Relaxed structures from a DFT study of CCN adsorbed on Al-terminated Al3Ta(110)

They can include metastable forms and reference structures, such as a clean host or a free molecule. Learned potentials proposed many of the starting structures, and made any amorphous part.

A slab (Al66C2NTa18), relaxed in rev-vdW-DF2 with the first 48 atoms held:
87
Lattice="10.8783 0 0 -2.7196 12.8247 0 0 0 22.5" pbc="T T F"
Al 1.36 2.138 6
Al 4.079 2.138 6
Al 6.799 2.138 6
Al 9.518 2.138 6
Al -1.36 6.412 6
Al 1.36 6.412 6
Al 4.079 6.412 6
Al 6.799 6.412 6
Al -1.36 10.687 6
Al 1.36 10.687 6
Al 4.079 10.687 6
Al 6.799 10.687 6
Al 0 0 7.36
Ta 2.72 0 7.36
Al 5.439 0 7.36
Ta 8.159 0 7.36
Ta 0 4.275 7.36
Al 2.72 4.275 7.36
Ta 5.439 4.275 7.36
Al 8.159 4.275 7.36
Al 0 8.55 7.36
Ta 2.72 8.55 7.36
Al 5.439 8.55 7.36
Ta 8.159 8.55 7.36
Al 1.36 2.138 8.72
Al 4.079 2.138 8.72
Al 6.799 2.138 8.72
Al 9.518 2.138 8.72
Al -1.36 6.412 8.72
Al 1.36 6.412 8.72
Al 4.079 6.412 8.72
Al 6.799 6.412 8.72
Al -1.36 10.687 8.72
Al 1.36 10.687 8.72
Al 4.079 10.687 8.72
Al 6.799 10.687 8.72
Ta 0 0 10.079
Al 2.72 0 10.079
Ta 5.439 0 10.079
Al 8.159 0 10.079
Al 0 4.275 10.079
Ta 2.72 4.275 10.079
Al 5.439 4.275 10.079
Ta 8.159 4.275 10.079
Ta 0 8.55 10.079
Al 2.72 8.55 10.079
Ta 5.439 8.55 10.079
Al 8.159 8.55 10.079
Al 1.36 2.134 11.412
Al 4.079 2.136 11.413
Al 6.799 2.141 11.411
Al 9.518 2.139 11.41
Al -1.356 6.408 11.418
Al 1.363 6.418 11.416
Al 4.076 6.419 11.416
Al 6.795 6.409 11.418
Al -1.356 10.693 11.412
Al 1.363 10.678 11.434
Al 4.077 10.679 11.434
Al 6.796 10.694 11.411
Ta 2.726 0.008 12.784
Ta 8.153 0.011 12.781
Ta 0.007 4.265 12.782
Ta 5.432 4.265 12.786
Ta 2.72 8.546 12.824
Ta 8.159 8.553 12.75
Al -0.001 0.005 12.999
Al 5.44 0.005 12.971
Al 2.719 4.274 12.979
Al 8.16 4.273 13.002
Al -0.03 8.554 12.985
Al 5.469 8.558 12.985
Al 9.518 2.137 14.044
Al -1.398 10.673 14.049
Al 6.836 10.672 14.048
Al 1.365 2.135 14.054
Al 4.077 2.137 14.061
Al 6.797 2.14 14.052
Al 1.198 6.358 14.076
Al 4.24 6.362 14.075
Al 6.842 6.431 14.058
Al 9.477 6.431 14.059
Al 1.214 10.752 14.11
Al 4.228 10.757 14.112
N 2.718 7.234 15.017
C 2.723 9.783 15.053
C 2.721 8.497 15.21

A slab (Al66C2NTa18), relaxed in rev-vdW-DF2 with the first 48 atoms held:
87
Lattice="10.8783 0 0 -2.7196 12.8247 0 0 0 22.5" pbc="T T F"
Al 1.36 2.138 6
Al 4.079 2.138 6
Al 6.799 2.138 6
Al 9.518 2.138 6
Al -1.36 6.412 6
Al 1.36 6.412 6
Al 4.079 6.412 6
Al 6.799 6.412 6
Al -1.36 10.687 6
Al 1.36 10.687 6
Al 4.079 10.687 6
Al 6.799 10.687 6
Al 0 0 7.36
Ta 2.72 0 7.36
Al 5.439 0 7.36
Ta 8.159 0 7.36
Ta 0 4.275 7.36
Al 2.72 4.275 7.36
Ta 5.439 4.275 7.36
Al 8.159 4.275 7.36
Al 0 8.55 7.36
Ta 2.72 8.55 7.36
Al 5.439 8.55 7.36
Ta 8.159 8.55 7.36
Al 1.36 2.138 8.72
Al 4.079 2.138 8.72
Al 6.799 2.138 8.72
Al 9.518 2.138 8.72
Al -1.36 6.412 8.72
Al 1.36 6.412 8.72
Al 4.079 6.412 8.72
Al 6.799 6.412 8.72
Al -1.36 10.687 8.72
Al 1.36 10.687 8.72
Al 4.079 10.687 8.72
Al 6.799 10.687 8.72
Ta 0 0 10.079
Al 2.72 0 10.079
Ta 5.439 0 10.079
Al 8.159 0 10.079
Al 0 4.275 10.079
Ta 2.72 4.275 10.079
Al 5.439 4.275 10.079
Ta 8.159 4.275 10.079
Ta 0 8.55 10.079
Al 2.72 8.55 10.079
Ta 5.439 8.55 10.079
Al 8.159 8.55 10.079
Al 1.359 2.141 11.417
Al 4.081 2.14 11.41
Al 6.806 2.14 11.417
Al 9.518 2.143 11.42
Al 1.352 6.408 11.402
Al 4.075 6.41 11.405
Al 6.798 6.418 11.381
Al -1.365 10.677 11.437
Al 1.358 10.69 11.405
Al 4.087 10.696 11.411
Al 9.514 6.423 11.473
Al 6.804 10.682 11.466
Ta 2.727 0.003 12.788
Ta 8.165 0.002 12.806
Ta 0.003 4.291 12.826
Ta 5.44 4.275 12.78
Ta 2.716 8.536 12.762
Ta 8.133 8.563 12.753
Al 0.001 8.532 12.929
Al 5.445 0.002 13.003
Al 2.724 4.273 12.997
Al 5.413 8.563 12.954
Al 8.159 12.814 12.978
Al 8.167 4.332 13.066
Al 4.079 2.135 14.048
Al 6.807 2.144 14.049
Al 1.369 6.413 14.031
Al 4.072 6.412 14.043
Al 6.754 6.428 13.989
Al 1.404 10.669 14.043
Al 1.362 2.149 14.061
Al 9.519 2.151 14.068
Al 4.055 10.673 14.053
Al -1.231 10.751 14.112
Al 6.715 10.655 14.179
Al -1.37 6.511 14.311
C 8.224 9.668 14.962
C 8.689 8.554 15.554
N 9.196 7.521 15.961
